Relaxed structures: F-43m ZnSe(110) on R-3m MgAl2Se4(0001)

6 cells of ZnSe(110) on 10 of MgAl2Se4(0001), with [1-1-2] along [10-10]; the film is strained by −0.9% and −2.9% in the plane and +1.6% along its normal. The learned potential PET-MAD placed the film on the substrate, for up to three pairs of terminations. DFT then relaxed up to 6 Å on each side of the interface, with the rest of the substrate held and the rest of the film rigid, and the same atoms of each slab alone.

The interface (40 Al, 20 Mg, 140 Se and 60 Zn atoms), relaxed in r2SCAN+rVV10:
260
Lattice="0 6.7102 0 -19.3708 0 0 0 0 57.6" pbc="T T F"
Se -17.43 1.104 6.626
Se -13.556 1.104 6.626
Se -9.682 1.104 6.626
Se -5.808 1.104 6.626
Se -1.934 1.104 6.626
Se -19.367 4.459 6.626
Se -15.493 4.459 6.626
Se -11.619 4.459 6.626
Se -7.745 4.459 6.626
Se -3.871 4.459 6.626
Al -19.368 2.222 7.686
Al -15.494 2.222 7.686
Al -11.62 2.222 7.686
Al -7.746 2.222 7.686
Al -3.872 2.222 7.686
Al -17.431 5.577 7.686
Al -13.557 5.577 7.686
Al -9.683 5.577 7.686
Al -5.809 5.577 7.686
Al -1.935 5.577 7.686
Se -15.496 2.236 9.969
Se -11.622 2.236 9.969
Se -7.747 2.236 9.969
Se -3.873 2.236 9.969
Se 0.001 2.236 9.969
Se -17.433 5.591 9.969
Se -13.559 5.591 9.969
Se -9.685 5.591 9.969
Se -5.81 5.591 9.969
Se -1.936 5.591 9.969
Mg -17.434 1.118 11.404
Mg -13.56 1.118 11.404
Mg -9.685 1.118 11.404
Mg -5.811 1.118 11.404
Mg -1.937 1.118 11.404
Mg -15.497 4.473 11.404
Mg -11.623 4.473 11.404
Mg -7.748 4.473 11.404
Mg -3.874 4.473 11.404
Mg 0 4.473 11.404
Se -15.497 0 12.836
Se -11.623 0 12.836
Se -7.748 0 12.836
Se -3.874 0 12.836
Se 0 0 12.836
Se -17.434 3.355 12.836
Se -13.56 3.355 12.836
Se -9.685 3.355 12.836
Se -5.811 3.355 12.836
Se -1.937 3.355 12.836
Al -15.497 0 15.121
Al -11.623 0 15.121
Al -7.748 0 15.121
Al -3.874 0 15.121
Al 0 0 15.121
Al -17.434 3.355 15.121
Al -13.56 3.355 15.121
Al -9.685 3.355 15.121
Al -5.811 3.355 15.121
Al -1.937 3.355 15.121
Se -17.434 1.118 16.173
Se -13.56 1.118 16.173
Se -9.685 1.118 16.173
Se -5.811 1.118 16.173
Se -1.937 1.118 16.173
Se -15.497 4.473 16.173
Se -11.623 4.473 16.173
Se -7.748 4.473 16.173
Se -3.874 4.473 16.173
Se 0 4.473 16.173
Se -15.497 0 19.491
Se -11.623 0 19.491
Se -7.748 0 19.491
Se -3.874 0 19.491
Se 0 0 19.491
Se -17.434 3.355 19.491
Se -13.56 3.355 19.491
Se -9.685 3.355 19.491
Se -5.811 3.355 19.491
Se -1.937 3.355 19.491
Al -17.434 1.118 20.543
Al -13.56 1.118 20.543
Al -9.685 1.118 20.543
Al -5.811 1.118 20.543
Al -1.937 1.118 20.543
Al -15.497 4.473 20.543
Al -11.623 4.473 20.543
Al -7.748 4.473 20.543
Al -3.874 4.473 20.543
Al 0 4.473 20.543
Se -17.434 1.118 22.828
Se -13.56 1.118 22.828
Se -9.685 1.118 22.828
Se -5.811 1.118 22.828
Se -1.937 1.118 22.828
Se -15.497 4.473 22.828
Se -11.623 4.473 22.828
Se -7.748 4.473 22.828
Se -3.874 4.473 22.828
Se 0 4.473 22.828
Mg -15.497 0 24.26
Mg -11.623 0 24.26
Mg -7.748 0 24.26
Mg -3.874 0 24.26
Mg 0 0 24.26
Mg -17.434 3.355 24.26
Mg -13.56 3.355 24.26
Mg -9.685 3.355 24.26
Mg -5.811 3.355 24.26
Mg -1.937 3.355 24.26
Se -19.368 2.236 25.677
Se -15.5 2.236 25.681
Se -11.62 2.236 25.706
Se -7.753 2.236 25.698
Se -3.874 2.229 25.693
Se -17.427 5.587 25.687
Se -13.56 5.598 25.684
Se -9.688 5.59 25.707
Se -5.809 5.588 25.706
Se -1.944 5.589 25.673
Al -19.366 2.236 27.957
Al -15.511 2.244 27.962
Al -7.753 2.227 27.984
Al -3.865 2.214 27.979
Al -11.635 2.254 27.994
Al -17.43 5.59 27.97
Al -13.576 5.618 27.967
Al -9.689 5.593 27.995
Al -5.811 5.581 27.995
Al -1.941 5.574 27.953
Se -15.509 0.022 29.03
Se -11.641 0.009 29.041
Se -5.802 3.328 29.026
Se -1.923 3.348 29.006
Se -17.444 3.355 29.032
Se -13.59 3.382 29
Se -7.745 6.705 29.044
Se -3.862 6.69 29.049
Se -0.009 6.697 28.974
Se -9.688 3.358 29.06
Se -19.262 0.441 32.427
Se -9.59 0.418 32.358
Se -12.805 2.632 32.399
Se -3.148 2.647 32.384
Se -16.041 4.872 32.36
Se -6.358 4.905 32.362
Zn -11.848 0.572 33.014
Zn -2.172 0.598 33.016
Zn -15.075 2.823 33.013
Zn -5.412 2.843 33.009
Zn -18.3 5.078 33.015
Zn -8.63 5.069 32.982
Zn -18.564 1.387 34.534
Zn -8.887 1.373 34.479
Zn -12.1 3.596 34.505
Zn -2.431 3.612 34.49
Zn -15.337 5.839 34.477
Zn -5.665 5.856 34.484
Se -16.127 1.417 34.613
Se -6.455 1.43 34.609
Se -19.365 3.671 34.609
Se -9.667 3.665 34.599
Se -12.903 5.879 34.61
Se -3.228 5.895 34.608
Se -19.352 0.32 36.598
Zn -12.086 0.27 36.631
Se -9.66 0.322 36.576
Zn -2.409 0.278 36.632
Zn -15.312 2.513 36.634
Se -12.886 2.549 36.59
Zn -5.633 2.518 36.633
Se -3.205 2.559 36.581
Zn -18.543 4.753 36.635
Se -16.115 4.793 36.577
Zn -8.859 4.751 36.631
Se -6.432 4.798 36.579
Zn -18.559 1.387 38.63
Se -16.135 1.424 38.631
Zn -8.874 1.387 38.63
Se -6.449 1.424 38.631
Zn -12.102 3.623 38.63
Zn -2.417 3.623 38.63
Se -19.363 3.661 38.631
Se -9.678 3.661 38.631
Zn -15.331 5.86 38.63
Se -12.906 5.898 38.631
Zn -5.645 5.86 38.63
Se -3.221 5.898 38.631
Se -19.363 0.306 40.659
Zn -12.102 0.268 40.659
Se -9.678 0.306 40.659
Zn -2.417 0.268 40.659
Zn -15.331 2.505 40.659
Se -12.906 2.543 40.659
Zn -5.645 2.505 40.659
Se -3.221 2.543 40.659
Zn -18.559 4.742 40.659
Zn -8.874 4.742 40.659
Se -16.135 4.78 40.659
Se -6.449 4.78 40.659
Zn -18.559 1.387 42.687
Se -16.135 1.424 42.688
Zn -8.874 1.387 42.687
Se -6.449 1.424 42.688
Zn -12.102 3.623 42.687
Zn -2.417 3.623 42.687
Se -19.363 3.661 42.688
Se -9.678 3.661 42.688
Zn -15.331 5.86 42.687
Se -12.906 5.898 42.688
Zn -5.645 5.86 42.687
Se -3.221 5.898 42.688
Se -19.363 0.306 44.716
Zn -12.102 0.268 44.715
Se -9.678 0.306 44.716
Zn -2.417 0.268 44.715
Zn -15.331 2.505 44.715
Se -12.906 2.543 44.716
Zn -5.645 2.505 44.715
Se -3.221 2.543 44.716
Zn -18.559 4.742 44.715
Zn -8.874 4.742 44.715
Se -16.135 4.78 44.716
Se -6.449 4.78 44.716
Zn -18.546 1.396 46.712
Zn -8.86 1.396 46.712
Zn -12.089 3.633 46.712
Zn -2.403 3.633 46.712
Zn -15.317 5.87 46.712
Zn -5.632 5.87 46.712
Se -16.119 1.44 46.764
Se -6.433 1.44 46.764
Se -19.347 3.676 46.764
Se -9.662 3.676 46.764
Se -12.89 5.913 46.764
Se -3.205 5.913 46.764
Se -19.366 0.305 48.734
Se -9.681 0.305 48.734
Se -12.909 2.542 48.734
Se -3.224 2.542 48.734
Se -16.138 4.778 48.734
Se -6.452 4.778 48.734
Zn -12.115 0.257 48.858
Zn -2.429 0.257 48.858
Zn -15.343 2.494 48.858
Zn -5.658 2.494 48.858
Zn -18.572 4.73 48.858
Zn -8.886 4.73 48.858
Zn -18.31 1.721 50.323
Zn -8.624 1.721 50.323
Zn -11.853 3.957 50.323
Zn -2.168 3.957 50.323
Zn -15.082 6.194 50.323
Zn -5.396 6.194 50.323
Se -16.048 1.536 50.974
Se -6.362 1.536 50.974
Se -19.276 3.773 50.974
Se -9.591 3.773 50.974
Se -12.819 6.01 50.974
Se -3.134 6.01 50.974

The strained slab of F-43m ZnSe(110) alone (60 Se and 60 Zn atoms), relaxed in r2SCAN+rVV10:
120
Lattice="0 6.7102 0 -19.3708 0 0 0 0 32" pbc="T T F"
Se -19.276 0.421 6.699
Se -9.587 0.42 6.698
Se -12.815 2.655 6.699
Se -3.132 2.659 6.698
Se -16.046 4.893 6.699
Se -6.359 4.894 6.698
Zn -2.166 0.606 7.349
Zn -5.394 2.842 7.349
Zn -18.308 5.079 7.35
Zn -8.622 5.077 7.349
Zn -11.849 0.604 7.351
Zn -15.077 2.842 7.351
Zn -18.57 1.378 8.816
Zn -8.884 1.376 8.816
Zn -12.112 3.613 8.816
Zn -2.428 3.615 8.816
Zn -15.342 5.85 8.815
Zn -5.656 5.851 8.815
Se -16.135 1.425 8.941
Se -6.449 1.425 8.939
Se -19.364 3.663 8.94
Se -9.678 3.661 8.94
Se -12.908 5.897 8.942
Se -3.221 5.9 8.94
Se -19.347 0.324 10.91
Se -9.661 0.322 10.911
Se -12.889 2.56 10.911
Se -3.204 2.56 10.91
Se -16.117 4.797 10.909
Se -6.431 4.797 10.909
Zn -12.088 0.28 10.963
Zn -2.402 0.28 10.963
Zn -15.316 2.517 10.963
Zn -5.631 2.517 10.962
Zn -18.544 4.754 10.961
Zn -8.859 4.752 10.962
Zn -18.559 1.387 12.959
Se -16.135 1.424 12.959
Zn -8.874 1.387 12.959
Se -6.449 1.424 12.959
Zn -12.102 3.623 12.959
Zn -2.417 3.623 12.959
Se -19.363 3.661 12.959
Se -9.678 3.661 12.959
Zn -15.331 5.86 12.959
Se -12.906 5.898 12.959
Zn -5.645 5.86 12.959
Se -3.221 5.898 12.959
Se -19.363 0.306 14.988
Zn -12.102 0.268 14.987
Se -9.678 0.306 14.988
Zn -2.417 0.268 14.987
Zn -15.331 2.505 14.987
Se -12.906 2.543 14.988
Zn -5.645 2.505 14.987
Se -3.221 2.543 14.988
Zn -18.559 4.742 14.987
Zn -8.874 4.742 14.987
Se -16.135 4.78 14.988
Se -6.449 4.78 14.988
Zn -18.559 1.387 17.015
Se -16.135 1.424 17.016
Zn -8.874 1.387 17.015
Se -6.449 1.424 17.016
Zn -12.102 3.623 17.015
Zn -2.417 3.623 17.015
Se -19.363 3.661 17.016
Se -9.678 3.661 17.016
Zn -15.331 5.86 17.015
Se -12.906 5.898 17.016
Zn -5.645 5.86 17.015
Se -3.221 5.898 17.016
Se -19.363 0.306 19.044
Zn -12.102 0.268 19.044
Se -9.678 0.306 19.044
Zn -2.417 0.268 19.044
Zn -15.331 2.505 19.044
Se -12.906 2.543 19.044
Zn -5.645 2.505 19.044
Se -3.221 2.543 19.044
Zn -18.559 4.742 19.044
Zn -8.874 4.742 19.044
Se -16.135 4.78 19.044
Se -6.449 4.78 19.044
Zn -18.546 1.396 21.04
Zn -8.86 1.396 21.04
Zn -12.089 3.633 21.04
Zn -2.403 3.633 21.04
Zn -15.317 5.87 21.04
Zn -5.632 5.87 21.04
Se -16.119 1.44 21.093
Se -6.433 1.44 21.093
Se -19.347 3.676 21.093
Se -9.662 3.676 21.093
Se -12.89 5.913 21.093
Se -3.205 5.913 21.093
Se -19.366 0.305 23.062
Se -9.681 0.305 23.062
Se -12.909 2.542 23.062
Se -3.224 2.542 23.062
Se -16.138 4.778 23.062
Se -6.452 4.778 23.062
Zn -12.115 0.257 23.186
Zn -2.429 0.257 23.186
Zn -15.343 2.494 23.186
Zn -5.658 2.494 23.186
Zn -18.572 4.73 23.186
Zn -8.886 4.73 23.186
Zn -18.31 1.721 24.652
Zn -8.624 1.721 24.652
Zn -11.853 3.957 24.652
Zn -2.168 3.957 24.652
Zn -15.082 6.194 24.652
Zn -5.396 6.194 24.652
Se -16.048 1.536 25.302
Se -6.362 1.536 25.302
Se -19.276 3.773 25.302
Se -9.591 3.773 25.302
Se -12.819 6.01 25.302
Se -3.134 6.01 25.302
